Relaxed crystal structures

LaCoNi (Imma), relaxed in r2SCAN:
{"group": "Imma", "cell": {"a": 5.36, "b": 4.863, "c": 7.592}, "sites": [["La", "4e", 0, 0.25, 0.1334], ["Co", "4b", 0, 0, 0.5], ["Ni", "4d", 0.25, 0.25, 0.75]]}

ScCoNi (Imma), relaxed in r2SCAN:
{"group": "Imma", "cell": {"a": 4.871, "b": 4.717, "c": 7.058}, "sites": [["Sc", "4e", 0, 0.25, 0.1277], ["Co", "4b", 0, 0, 0.5], ["Ni", "4d", 0.25, 0.25, 0.75]]}

LuCoNi (Imma), relaxed in r2SCAN:
{"group": "Imma", "cell": {"a": 5.005, "b": 4.807, "c": 7.218}, "sites": [["Lu", "4e", 0, 0.25, 0.1281], ["Co", "4b", 0, 0, 0.5], ["Ni", "4d", 0.25, 0.25, 0.75]]}

Sc2Co3Cu (R-3m), relaxed in r2SCAN:
{"group": "R-3m", "cell": {"a": 4.828, "c": 12.521}, "sites": [["Sc", "6c", 0, 0, 0.3817], ["Co", "9d", 0.5, 0, 0.5], ["Cu", "3a", 0, 0, 0]]}

LuScCo2Ni2 (Imm2), relaxed in r2SCAN:
{"group": "Imm2", "cell": {"a": 4.94, "b": 4.757, "c": 7.148}, "sites": [["Sc", "2a", 0, 0, 0.128], ["Lu", "2b", 0, 0.5, 0.8717], ["Co", "4d", 0, 0.2513, 0.4982], ["Ni", "4c", 0.2517, 0, 0.7465]]}

ScCoNi (R3m), relaxed in r2SCAN:
{"group": "R3m", "cell": {"a": 4.831, "c": 24.145}, "sites": [["Sc", "3a", 0, 0, 0.1875], ["Sc", "3a", 0, 0, 0.3141], ["Sc", "3a", 0, 0, 0.6892], ["Sc", "3a", 0, 0, 0.8111], ["Co", "3a", 0, 0, 0.002], ["Ni", "3a", 0, 0, 0.5009], ["Co", "9b", 0.5005, 0.4995, 0.2512], ["Ni", "9b", 0.5004, 0.4996, 0.7504]]}

ScCoNi (P3m1), relaxed in r2SCAN:
{"group": "P3m1", "cell": {"a": 4.837, "c": 8.043}, "sites": [["Sc", "1b", "1/3", "2/3", 0.063], ["Sc", "1b", "1/3", "2/3", 0.4395], ["Sc", "1c", "2/3", "1/3", 0.5685], ["Sc", "1c", "2/3", "1/3", 0.9349], ["Co", "1a", 0, 0, -0.0004], ["Ni", "1a", 0, 0, 0.5038], ["Co", "3d", 0.8316, 0.1684, 0.2514], ["Ni", "3d", 0.1672, 0.8328, 0.7539]]}
